Relaxed structures: Fm-3m Ar(111) on Ibam Ba2ZnAs2(110)

8 cells of Ar(111) on 2 of Ba2ZnAs2(110), with [1-21] along [001]; the film is strained by +3.2% and +3.1% in the plane and −2.5% along its normal. The learned potential PET-MAD placed the film on the substrate, for up to three pairs of terminations. DFT then relaxed up to 6 Å on each side of the interface, with the rest of the substrate held and the rest of the film rigid, and the same atoms of each slab alone.

The interface (Ar56As32Ba32Zn16), relaxed in r2SCAN+rVV10:
136
Lattice="6.543 0 0 0 15.0958 0 0 0 57.6" pbc="T T F"
Ba 6.538 1.226 6.671
Ba 3.267 8.774 6.671
As 3.27 1.229 7.34
As 6.541 8.777 7.34
Ba 3.269 4.401 8.211
Ba 6.541 11.948 8.211
As 6.539 3.68 8.645
As 3.268 11.228 8.645
Zn 1.689 1.819 9.261
Zn 4.849 1.82 9.265
Zn 1.578 9.368 9.265
Zn 4.96 9.367 9.261
As 3.271 7.455 9.726
As 6.542 15.003 9.726
Ba 6.54 6.683 10.097
Ba 3.269 14.231 10.097
As 3.269 2.52 11.113
As 6.541 10.068 11.113
Ba 0 2.568 11.912
Ba 3.272 10.116 11.912
Ba 3.272 5.565 12.599
Ba 0 13.113 12.599
As 0 5.617 13.426
As 3.272 13.165 13.426
Ba 3.272 1.344 14.303
Ba 0 8.892 14.303
As 0 0.643 14.744
As 3.272 8.191 14.744
Zn 1.636 6.272 15.318
Zn 4.907 6.272 15.318
Zn 1.636 13.82 15.318
Zn 4.907 13.82 15.318
As 3.272 4.354 15.892
As 0 11.902 15.892
Ba 0 3.653 16.333
Ba 3.272 11.201 16.333
As 0 6.928 17.21
As 3.272 14.476 17.21
Ba 3.272 6.98 18.036
Ba 0 14.528 18.036
Ba 3.272 2.429 18.724
Ba 0 9.977 18.724
As 0 2.481 19.55
As 3.272 10.029 19.55
Ba 0 5.755 20.427
Ba 3.272 13.303 20.427
As 3.272 5.054 20.868
As 0 12.602 20.868
Zn 1.636 3.136 21.442
Zn 4.907 3.136 21.442
Zn 1.636 10.684 21.442
Zn 4.907 10.684 21.442
As 3.272 1.218 22.016
As 0 8.766 22.016
Ba 0 0.517 22.457
Ba 3.272 8.065 22.457
As 0 3.791 23.334
As 3.272 11.339 23.334
Ba 3.272 3.844 24.161
Ba 0 11.392 24.161
Ba 0 6.84 24.848
Ba 3.272 14.388 24.848
As 3.274 6.892 25.645
As 0.005 14.439 25.648
Ba 0.004 2.695 26.701
Ba 3.274 10.243 26.701
As 3.276 1.968 27.034
As 0.003 9.516 27.033
Zn 1.601 0.031 27.516
Zn 4.951 0.03 27.514
Zn 1.68 7.576 27.511
Zn 4.869 7.578 27.514
As 0.003 5.714 28.134
As 3.276 13.262 28.137
Ba 3.274 5.012 28.534
Ba 0.004 12.56 28.532
As 0.005 0.632 29.429
As 3.274 8.182 29.426
Ba 3.277 0.664 30.078
Ba 0.009 8.216 30.073
Ar 5.082 11.278 32.245
Ar 4.894 3.683 32.448
Ar 1.625 5.636 32.812
Ar 1.785 13.21 32.794
Ar 1.745 9.452 33.042
Ar 1.662 1.887 33.06
Ar 4.957 7.481 33.165
Ar 4.996 15.018 33.164
Ar 3.849 1.864 35.929
Ar 0.549 3.743 35.866
Ar 3.837 5.572 35.903
Ar 0.604 7.5 35.941
Ar 3.834 9.417 35.926
Ar 0.561 11.285 35.884
Ar 3.845 13.126 35.922
Ar 0.595 15.033 35.93
Ar 6.032 1.833 38.897
Ar 2.76 3.72 38.897
Ar 6.032 5.607 38.897
Ar 2.76 7.494 38.897
Ar 6.032 9.381 38.897
Ar 2.76 11.268 38.897
Ar 6.032 13.155 38.897
Ar 2.76 15.041 38.897
Ar 1.67 1.833 41.811
Ar 4.941 3.72 41.811
Ar 1.67 5.607 41.811
Ar 4.941 7.494 41.811
Ar 1.67 9.381 41.811
Ar 4.941 11.268 41.811
Ar 1.67 13.155 41.811
Ar 4.941 15.041 41.811
Ar 3.851 1.833 44.724
Ar 0.579 3.72 44.724
Ar 3.851 5.607 44.724
Ar 0.579 7.494 44.724
Ar 3.851 9.381 44.724
Ar 0.579 11.268 44.724
Ar 3.851 13.155 44.724
Ar 0.579 15.041 44.724
Ar 6.014 1.798 47.793
Ar 2.743 3.685 47.793
Ar 6.014 5.572 47.793
Ar 2.743 7.459 47.793
Ar 6.014 9.346 47.793
Ar 2.743 11.233 47.793
Ar 6.014 13.12 47.793
Ar 2.743 15.007 47.793
Ar 1.656 1.803 50.814
Ar 4.928 3.69 50.814
Ar 1.656 5.577 50.814
Ar 4.928 7.464 50.814
Ar 1.656 9.351 50.814
Ar 4.928 11.238 50.814
Ar 1.656 13.125 50.814
Ar 4.928 15.012 50.814

The strained slab of Fm-3m Ar(111) alone (Ar56), relaxed in r2SCAN+rVV10:
56
Lattice="6.543 0 0 0 15.0958 0 0 0 32" pbc="T T F"
Ar 1.589 1.771 6.998
Ar 4.88 3.662 6.996
Ar 1.605 5.549 7.006
Ar 4.853 7.432 6.998
Ar 1.579 9.327 7.003
Ar 4.863 11.206 7.004
Ar 1.59 13.094 7.007
Ar 4.857 14.996 6.99
Ar 3.753 1.765 10.018
Ar 0.487 3.655 10.01
Ar 3.757 5.545 10.018
Ar 0.485 7.433 10.004
Ar 3.764 9.318 10
Ar 0.502 11.2 10.018
Ar 3.763 13.098 10.007
Ar 0.489 14.983 10.011
Ar 6.223 1.792 13.094
Ar 2.952 3.679 13.094
Ar 6.223 5.566 13.094
Ar 2.952 7.453 13.094
Ar 6.223 9.34 13.094
Ar 2.952 11.227 13.094
Ar 6.223 13.114 13.094
Ar 2.952 15.001 13.094
Ar 1.861 1.792 16.007
Ar 5.133 3.679 16.007
Ar 1.861 5.566 16.007
Ar 5.133 7.453 16.007
Ar 1.861 9.34 16.007
Ar 5.133 11.227 16.007
Ar 1.861 13.114 16.007
Ar 5.133 15.001 16.007
Ar 4.042 1.792 18.92
Ar 0.771 3.679 18.92
Ar 4.042 5.566 18.92
Ar 0.771 7.453 18.92
Ar 4.042 9.34 18.92
Ar 0.771 11.227 18.92
Ar 4.042 13.114 18.92
Ar 0.771 15.001 18.92
Ar 6.206 1.758 21.99
Ar 2.934 3.644 21.99
Ar 6.206 5.531 21.99
Ar 2.934 7.418 21.99
Ar 6.206 9.305 21.99
Ar 2.934 11.192 21.99
Ar 6.206 13.079 21.99
Ar 2.934 14.966 21.99
Ar 1.848 1.763 25.01
Ar 5.119 3.65 25.01
Ar 1.848 5.537 25.01
Ar 5.119 7.424 25.01
Ar 1.848 9.311 25.01
Ar 5.119 11.198 25.01
Ar 1.848 13.085 25.01
Ar 5.119 14.972 25.01
